Relaxed structures: amorphous Hf71Zr20Y9 oxynitride with 50% N

A learned potential made each cell by melting and quenching, and DFT then relaxed it at 0 K.

A cell of the glass, with its volume free (Hf29N32O32Y4Zr8), relaxed in r2SCAN+rVV10:
105
Lattice="11.0462 0 0 0 11.0462 0 0 0 11.0462" pbc="T T T"
Hf 0.857 10.181 0.185
N 1.681 1.151 0.434
O 9.945 0.185 0.456
N 2.074 6.201 0.534
Hf 9.041 2.011 0.646
O 7.595 9.611 0.736
Hf 3.515 2.321 0.834
N 10.57 8.604 0.77
Hf 0.759 4.558 0.945
N 4.988 9.009 0.914
N 4.751 0.672 0.994
Hf 8.915 5.555 1.224
O 10.646 2.902 1.448
O 7.873 3.846 1.379
Hf 6.554 7.79 1.419
N 2.266 9.225 1.415
N 5.105 3.361 1.784
O 2.203 3.565 1.997
N 5.284 6.179 1.977
Hf 6.337 1.654 2.149
Hf 9.167 10.21 2.091
Hf 3.476 5.269 2.276
Zr 1.15 7.609 2.264
N 10.84 5.692 2.407
Zr 3.758 10.289 2.386
N 8.3 0.989 2.472
Zr 0.827 1.606 2.647
O 7.961 6.427 2.671
O 2.725 1.029 3.05
O 10.857 10.942 3.093
Zr 6.487 4.613 3.169
O 6.473 8.411 3.334
N 2.799 6.742 3.436
O 5.38 0.508 3.531
O 9.101 8.845 3.561
O 0.864 8.577 4.011
N 6.723 2.801 4.123
O 4.227 4.484 4.065
Hf 4.973 7.166 4.145
N 3.95 9.178 4.246
N 11 2.681 4.32
Hf 10.883 4.81 4.312
Hf 7.983 7.332 4.62
Y 8.611 1.582 4.761
Hf 4.678 2.305 4.814
N 6.487 5.834 4.771
Zr 10.378 9.512 5.037
Hf 5.567 10.235 5.112
N 9.363 5.695 5.226
O 2.703 2.843 5.405
Zr 2.465 8.147 5.375
O 7.569 10.745 5.441
O 1.176 5.579 5.608
Hf 3.132 4.864 5.835
O 6.357 8.244 5.754
N 10.415 0.308 6.024
Hf 1.067 1.803 5.979
N 3.95 6.751 6.014
N 4.66 0.789 6.072
N 9.051 8.289 6.197
O 0.56 8.402 6.448
O 5.093 3.565 6.46
Y 7.24 4.539 6.561
O 1.959 0.167 6.873
Hf 10.349 6.667 6.948
O 8.206 2.376 7.015
Hf 7.646 9.537 7.131
N 3.077 8.961 7.284
O 5.59 9.78 7.276
Hf 4.866 7.735 7.616
N 0.299 2.649 7.651
Hf 3.934 10.913 7.731
O 3.074 4.345 7.778
O 6.394 6.27 7.757
Hf 9.887 1.067 7.855
N 9.04 5.319 7.948
Hf 1.169 9.593 7.934
Hf 4.499 2.968 8.404
N 8.216 0.003 8.461
N 0.78 5.945 8.532
O 3.049 1.533 8.689
N 9.78 7.927 8.83
O 5.49 1.089 8.914
Hf 7.399 1.906 8.943
Hf 10.456 4.183 8.858
O 6.367 3.691 8.976
Zr 7.895 6.736 9.011
O 7.116 8.646 8.998
N 0.165 0.023 9.155
N 4.096 6.81 9.418
Hf 1.3 1.76 9.534
Hf 2.643 5.352 9.473
O 4.227 9.854 9.623
N 9.336 2.517 9.68
N 1.583 8.802 9.81
Y 9.005 9.668 10.026
O 1.119 3.73 10.114
Zr 0.154 7.26 10.088
N 3.869 3.701 10.307
O 10.256 5.348 10.743
Hf 3.43 8.28 10.737
Hf 5.751 10.579 10.739
O 7.128 1.38 11.029
Y 5.813 4.681 10.993
N 7.49 6.411 11.016

A cell of the glass, with its volume free (Hf28N31O30Y3Zr8), relaxed in r2SCAN+rVV10:
100
Lattice="11.1128 0 0 0 11.1128 0 0 0 11.1128" pbc="T T T"
Hf 5.198 8.289 0.012
Zr 6.682 1.38 0.17
N 3.981 4.536 0.381
Hf 0.473 0.763 0.499
N 3.348 7.502 0.521
O 9.4 8.251 0.485
N 2.594 0.591 0.713
Zr 3.277 2.659 0.934
N 9.549 5.322 0.912
O 6.603 7.125 0.949
N 8.046 10.867 0.978
Hf 5.831 5.176 1.16
Hf 2.495 5.648 1.301
N 6.479 3.197 1.392
N 10.328 2.194 1.519
O 1.562 3.754 1.489
Hf 8.614 3.633 1.584
Hf 8.707 6.87 1.879
N 4.889 9.328 1.929
N 5.854 0.707 2.199
Hf 6.829 10.002 2.336
O 11.07 10.8 2.375
O 4.509 6.09 2.513
Hf 3.262 8.218 2.518
Hf 3.866 0.141 2.701
Zr 9.311 0.693 2.658
N 3.857 2.284 2.777
N 7.41 5.378 2.858
O 1.794 6.765 2.898
O 2.32 9.875 3.081
O 7.46 8.202 3.177
Zr 6.146 2.45 3.274
O 8.189 2.352 3.27
Y 0.515 2.745 3.481
O 9.932 6.704 3.522
Hf 5.996 6.964 3.637
O 8.003 10.624 3.831
Zr 0.702 5.737 4.298
O 4.257 7.96 4.302
Hf 0.732 10.569 4.396
O 10.274 1.143 4.495
O 1.756 1.156 4.518
N 2.066 4.108 4.55
N 10.269 4.154 4.604
O 4.252 0.474 4.73
Hf 8.676 5.529 4.71
Hf 3.381 2.535 4.783
O 5.234 3.393 4.98
O 6.792 6.377 5.316
O 7.785 3.964 5.671
N 1.911 9.547 5.812
O 10.358 9.88 5.767
Hf 8.405 10.34 5.752
Hf 3.148 7.76 5.937
Hf 9.263 2.548 5.976
N 1.423 6.409 6.041
N 7.787 1.1 6.121
O 4.194 5.853 6.198
Hf 5.987 4.809 6.423
O 9.427 6.591 6.404
Zr 3.414 10.82 6.548
O 2.949 2.566 6.831
Hf 2.516 4.644 6.752
N 7.295 9.102 6.901
N 4.237 9.036 6.989
O 10.667 1.181 7.432
Hf 11.045 5.99 7.518
N 0.68 4.1 7.619
Hf 6.762 1.554 7.791
Y 0.412 9.687 7.757
O 5.134 0.273 7.86
O 7.094 5.878 7.875
Hf 8.239 7.578 7.88
N 8.716 2.909 7.977
N 6.004 3.452 8.009
Hf 1.193 2.075 8.057
N 2.244 0.17 8.328
Hf 5.722 9.422 8.269
N 1.037 7.541 8.63
N 3.25 5.085 8.676
N 9.71 8.68 8.84
Hf 7.954 4.458 9.132
N 9.658 5.765 9.187
O 4.51 7.857 9.268
N 7.672 0.438 9.379
Zr 9.456 1.619 9.365
Hf 4.72 4.007 9.537
Hf 2.705 6.826 9.607
O 7.094 8.468 9.618
Zr 3.599 0.308 9.938
N 0.544 2.124 10.006
Hf 10.602 7.216 10.243
O 6.321 5.007 10.309
Hf 8.628 9.759 10.292
O 5.159 10.212 10.31
O 10.413 10.868 10.342
N 4.651 2.013 10.356
N 8.413 2.904 10.691
Y 11.103 4.139 10.852
N 1.167 6.052 10.926

A cell of the glass, with its volume free (Hf27N30O31Y4Zr8), relaxed in r2SCAN+rVV10:
100
Lattice="10.9638 0 0 0 10.9638 0 0 0 10.9638" pbc="T T T"
N 8.957 7.418 0.063
O 3.604 7.671 0.242
N 0.602 6.831 0.357
N 8.903 10.218 0.488
N 0.237 4.045 0.745
O 3.581 1.886 0.76
O 9.291 1.951 0.778
O 8.161 4.918 0.831
O 6.358 0.923 0.979
N 2.958 4.701 0.991
Hf 10.403 8.617 1.082
Hf 2.182 0.091 1.47
N 5.762 6.164 1.612
O 5.895 3.515 1.726
Zr 5.087 8.004 1.668
Hf 1.226 5.56 1.905
Hf 7.907 10.611 2.237
Hf 10.435 2.825 2.264
Hf 4.997 1.764 2.422
N 1.145 9.532 2.399
N 1.014 1.398 2.632
Hf 4.325 4.901 2.588
Hf 7.319 4.936 2.686
O 3.873 10.94 2.743
O 3.075 6.684 2.903
N 9.315 9.302 2.942
O 6.221 9.486 2.864
O 9.123 0.989 3.23
O 8.777 3.622 3.189
N 0.153 6.779 3.355
N 0.761 4.056 3.488
N 3.787 3.067 3.561
N 7.87 6.627 3.594
Hf 10.798 10.797 3.612
Hf 1.729 8.008 3.812
N 6.072 1.329 4.113
Zr 1.87 2.479 4.309
N 5.824 4.765 4.269
Hf 9.402 7.674 4.286
Zr 5.089 10.111 4.446
Y 8.202 2.29 4.869
O 3.075 9.305 4.882
O 0.164 9.244 5.086
N 0.445 1.138 5.222
Hf 0.421 5.235 5.178
Hf 6.61 6.533 5.16
Hf 5.081 2.958 5.256
N 5.375 8.144 5.43
O 1.841 6.713 5.528
O 9.855 6.242 5.838
O 9.836 3.506 6.038
N 8.192 8.243 6.014
N 3.44 1.581 6.071
O 1.631 3.83 6.101
Y 1.729 10.6 6.096
O 8.872 0.756 6.335
O 5.925 10.635 6.34
O 6.745 2.583 6.608
Y 3.439 7.735 6.646
O 7.165 5.48 6.76
Zr 9.582 9.63 6.889
O 4.52 4.041 7.006
Zr 10.484 1.973 7.094
Hf 6.601 8.81 7.273
Hf 4.414 0.369 7.505
Hf 2.791 3.109 7.561
Zr 8.866 6.349 7.731
O 0.25 10.707 7.747
O 10.322 8.085 7.911
N 3.057 9.891 7.861
Hf 7.493 1.048 8.004
O 4.991 7.849 8.124
O 1.206 1.984 8.23
Hf 6.344 4.206 8.188
N 8.162 10.049 8.269
N 7.477 7.491 8.739
O 2.566 7.188 8.848
N 9.16 1.76 8.901
O 10.639 5.826 8.868
O 3.542 1.579 8.951
N 5.66 10.514 9.063
Hf 1.712 0.017 9.266
N 6.233 2.313 9.267
O 2.484 4.208 9.313
N 8.081 4.849 9.274
Hf 0.677 7.647 9.382
N 5.291 5.31 9.61
Hf 4.305 8.885 9.671
Hf 7.855 9.007 10.086
Hf 3.467 5.807 10.234
Hf 5.029 1.033 10.347
N 0.453 9.57 10.278
Hf 10.017 0.653 10.407
Zr 6.889 6.259 10.542
Zr 9.883 5.49 10.69
O 3.307 10.444 10.682
N 1.04 1.205 10.847
Y 7.57 2.95 10.936
Hf 1.994 3.074 10.924
N 6.051 8.475 10.952

A cell of the glass, with its volume free (Hf28N31O30Y3Zr8), relaxed in r2SCAN+rVV10:
100
Lattice="10.9527 0 0 0 10.9527 0 0 0 10.9527" pbc="T T T"
Hf 3.643 8.493 0.032
N 6.592 5.118 0.179
Zr 1.483 6.016 0.223
N 3.333 10.547 0.194
N 9.654 6.259 0.358
Hf 7.445 6.93 0.549
O 2.506 4.265 0.6
Zr 4.539 4.885 0.728
Zr 1.86 0.824 0.812
O 10.601 3.665 0.946
N 5.785 8.268 0.859
N 8.815 9.039 0.905
Zr 6.701 2.751 1.283
N 3.403 6.751 1.42
O 0.623 8.552 1.387
Y 6.909 10.144 1.562
O 10.901 0.537 1.726
O 8.045 1.296 1.967
O 2.618 2.083 2.227
Zr 9.844 2.276 2.241
O 1 5.884 2.27
N 5.32 3.908 2.551
O 8.173 3.913 2.637
Y 9.778 5.53 2.569
Hf 5.054 7.491 2.648
Hf 10.062 9.57 2.614
Hf 1.74 3.976 2.69
O 7.146 6.573 2.721
N 5.667 0.834 2.917
Hf 1.87 7.972 2.87
O 3.605 8.959 2.954
Hf 4.287 2.333 3.406
N 0.032 3.496 3.581
N 9.683 7.55 3.582
N 8.319 10.002 3.552
O 5.986 8.828 3.797
Hf 6.704 4.825 3.859
Hf 7.56 0.918 4.135
N 0.762 9.344 4.073
O 9.528 1.42 4.179
N 2.961 3.965 4.347
O 5.013 6.133 4.346
Hf 4.904 10.451 4.435
O 1.774 6.842 4.538
Zr 7.895 8.187 4.477
O 1.741 1.363 4.94
O 6.924 3.061 5.017
N 4.362 1.519 5.302
Hf 10.924 2.271 5.294
Hf 3.275 5.772 5.317
Hf 10.883 7.663 5.262
O 7.714 5.714 5.46
O 3.424 9.687 5.606
N 6.536 10.89 5.558
Hf 1.523 10.481 5.691
O 9.639 3.493 6.209
N 9.042 8.267 6.204
Hf 3.086 2.818 6.256
O 10.718 0.429 6.577
O 0.255 6.073 6.597
Hf 7.766 3.985 6.72
O 0.764 8.81 6.787
Hf 5.732 1.274 6.944
N 3.436 4.793 7.044
N 1.234 2.869 7.195
O 3.074 7.368 7.173
O 6.29 7.773 7.347
Zr 3.651 9.47 7.648
Hf 9.872 9.65 7.62
Hf 10.823 4.394 7.667
Zr 8.184 6.958 7.726
O 6.35 5.137 7.786
N 2.25 10.878 7.793
N 7.164 2.402 7.936
N 4.254 2.493 8.117
Hf 4.752 6.444 8.079
Hf 1.142 7.199 8.227
O 8.028 10.148 8.225
N 8.917 5.035 8.341
N 5.144 10.761 8.25
Hf 0.843 1.249 8.51
N 10.125 7.907 8.702
O 10.24 2.752 9.117
Hf 2.814 3.868 9.065
N 1.074 5.218 9.201
N 4.551 8.26 9.235
Hf 6.415 9.333 9.211
O 10.444 10.869 9.289
Y 8.452 1.121 9.395
Hf 6.139 3.706 9.352
N 4.293 5.161 9.632
O 7.535 7.591 9.598
Hf 4.182 1.064 9.758
N 2.148 1.891 10.039
N 1.773 7.764 10.093
Hf 9.375 4.278 10.289
O 6.676 10.937 10.477
N 7.884 2.949 10.576
Hf 10.246 8.185 10.758
N 5.056 2.638 10.864

A cell of the glass, with its volume free (Hf28N30O31Y4Zr7), relaxed in r2SCAN+rVV10:
100
Lattice="10.9779 0 0 0 10.9779 0 0 0 10.9779" pbc="T T T"
O 4.792 5.254 0.236
N 10.495 7.106 0.241
O 4.653 8.235 0.196
Hf 8.564 7.924 0.515
Y 10.659 0.163 0.736
Zr 5.972 9.776 0.694
Zr 3.63 6.685 1.058
Hf 7.862 1.967 1.172
O 1.932 8.141 1.245
O 1.967 10.914 1.391
O 0.687 2.291 1.698
Hf 5.13 3.837 1.673
N 4.009 2.106 1.82
O 9.033 3.511 1.844
N 6.923 0.226 1.927
O 7.107 8.355 1.959
N 9.795 9.215 2.03
Hf 0.088 7.645 2.167
O 4.536 10.387 2.393
O 9.359 0.918 2.479
O 3.485 4.952 2.556
O 6.342 5.562 2.559
Hf 2.803 9.444 2.564
O 6.514 2.808 2.767
Hf 2.337 1.736 2.872
N 10.05 6.091 2.878
O 4.102 7.779 2.9
Hf 8.206 10.031 3.05
Hf 8.351 5.022 3.052
Hf 5.44 1.099 3.198
Hf 10.259 2.615 3.313
Hf 6.05 7.256 3.681
O 1.431 8.536 3.743
O 1.984 0.008 3.942
N 1.155 3.132 4.241
O 6.993 8.908 4.409
N 3.878 2.069 4.535
N 9.3 4.049 4.542
Hf 2.741 4.391 4.465
O 7.814 6.44 4.647
Hf 10.727 5.872 4.9
Hf 0.204 9.736 4.895
O 9.144 10.157 4.895
O 10.207 1.348 4.959
N 1.756 6.02 5.083
N 6.571 0.987 5.207
O 4.967 6.899 5.344
N 10.412 7.878 5.319
Y 3 7.999 5.474
O 4.246 9.962 5.643
Hf 8.469 8.155 5.797
Zr 2.864 0.51 5.895
Hf 5.383 2.558 5.938
N 6.225 4.408 5.907
Hf 8.486 0.729 6.188
Hf 10.916 2.722 6.301
Hf 8.147 4.78 6.368
N 3.326 4.245 6.481
N 1.385 9.984 6.481
O 8.798 2.764 6.7
N 10.701 4.775 6.779
Hf 4.853 5.6 6.944
Hf 5.778 10.581 6.921
N 1.6 1.724 7.152
N 7.817 9.769 7.194
N 4.424 1.239 7.321
N 8.469 6.749 7.329
Zr 1.562 5.641 7.435
N 3.066 7.075 7.406
N 9.962 0.892 7.792
Zr 3.053 2.894 8.036
N 7.117 1.157 8.246
O 5.209 9.248 8.273
Hf 0.764 10.912 8.304
O 5.142 3.699 8.45
N 7.907 4.397 8.477
O 0.277 6.827 8.576
Y 7.023 7.95 8.626
N 5.385 6.482 8.721
Zr 8.763 2.573 8.855
O 1.883 4.283 8.958
Hf 3.838 7.967 9.049
Hf 9.452 5.773 9.07
Hf 8.693 10.6 9.122
Hf 5.582 1.885 9.418
N 2.401 9.674 9.463
N 10.514 9.723 9.68
O 10.179 3.909 9.762
Hf 6.363 4.981 9.778
O 3.472 2.167 9.926
Hf 0.845 8.064 10.038
O 1.079 1.163 10.068
N 7.863 6.419 10.294
O 2.599 6.776 10.268
N 7.572 9.332 10.388
O 5.05 0.155 10.458
Zr 2.979 0.288 10.611
N 8.936 1.196 10.564
Y 0.992 3.281 10.664
N 6.467 3.05 10.924

A cell of the glass, with its volume free (Hf28N31O30Y3Zr8), relaxed in r2SCAN+rVV10:
100
Lattice="11.0856 0 0 0 11.0856 0 0 0 11.0856" pbc="T T T"
N 3.141 6.558 0.001
O 0.129 5.963 0.336
N 2.068 9.298 0.339
N 8.95 0.985 0.44
N 2.77 3.571 0.49
Hf 8.587 8.551 0.527
O 10.378 3.213 0.618
Hf 7.023 5.885 0.553
Hf 10.978 1.319 0.66
Y 5.972 0.289 0.862
Zr 3.811 8.212 0.911
O 10.535 8.701 0.896
Zr 0.857 4.428 1.128
Hf 8.277 3.035 1.197
Zr 4.349 4.819 1.405
Hf 2.963 1.632 1.626
N 7.371 9.665 1.67
O 5.343 7.123 1.783
O 8.094 6.979 2.032
N 6.439 4.493 2.057
Hf 0.972 9.391 2.057
O 1.04 2.195 2.212
O 10.695 11.019 2.282
O 4.47 0.379 2.553
N 3.903 3.079 2.802
O 2.766 8.382 2.78
Hf 8.636 10.909 2.797
N 7.325 1.389 2.893
N 1.14 5.204 3.096
O 1.983 10.987 3.053
N 9.139 3.737 3.175
Hf 6.533 8.129 3.205
O 0.263 8.207 3.62
Hf 7.509 5.215 3.655
Hf 0.472 1.091 3.979
Y 5.326 1.972 4.149
Hf 2.612 3.946 4.059
O 3.602 5.768 4.118
N 8.217 9.309 4.249
Hf 3.629 10.232 4.194
Zr 10.723 4.561 4.427
Zr 2.011 7.029 4.352
N 5.413 9.328 4.404
Hf 8.329 2.36 4.451
O 9.245 6.124 4.642
N 6.304 6.548 4.623
N 9.658 0.837 4.655
Hf 9.714 8.039 4.718
N 0.969 2.905 4.882
N 6.802 3.779 5.129
N 3.98 0.702 5.449
N 2.557 8.834 5.543
Hf 5.11 5.263 5.827
N 0.771 5.928 5.798
Hf 6.827 9.946 5.759
N 3.572 3.638 5.907
N 0.963 0.459 5.969
O 6.672 0.856 6.022
O 9.526 3.332 5.977
Hf 2.542 1.747 6.452
N 10.544 8.58 6.523
Hf 10.561 1.735 6.832
Hf 1.197 9.694 6.759
Hf 7.891 4.161 7.017
N 3.644 6.287 6.991
Zr 2.086 4.834 7.139
Hf 3.811 8.344 7.233
O 5.194 9.892 7.338
N 7.623 8.955 7.395
Hf 10.655 6.645 7.513
O 1.043 2.81 7.635
O 9.062 5.604 7.608
Hf 5.258 0.912 7.663
O 6.095 4.89 7.702
Hf 9.398 9.438 8.146
N 9.871 0.362 8.194
N 3.202 0.844 8.223
N 7.936 2.637 8.338
N 2.291 9.093 8.416
O 1.108 6.039 8.566
O 4.978 7.697 8.827
O 4.984 2.507 8.892
O 3.024 4.278 8.858
O 10.249 7.901 9.119
Zr 6.436 9.079 9.109
O 6.412 0.145 9.207
Zr 4.112 5.92 9.361
Hf 8.323 0.94 9.554
Hf 6.574 3.578 9.649
Hf 3.046 2.475 9.739
O 8.37 9.813 9.937
Hf 2.857 10.554 9.967
Y 0.974 7.53 10.336
O 7.213 7.589 10.451
N 1.556 1.031 10.633
N 5.354 5 10.654
O 4.736 9.639 10.739
N 8.091 4.451 10.831
O 4.044 1.092 11.043
O 6.738 2.153 11.038
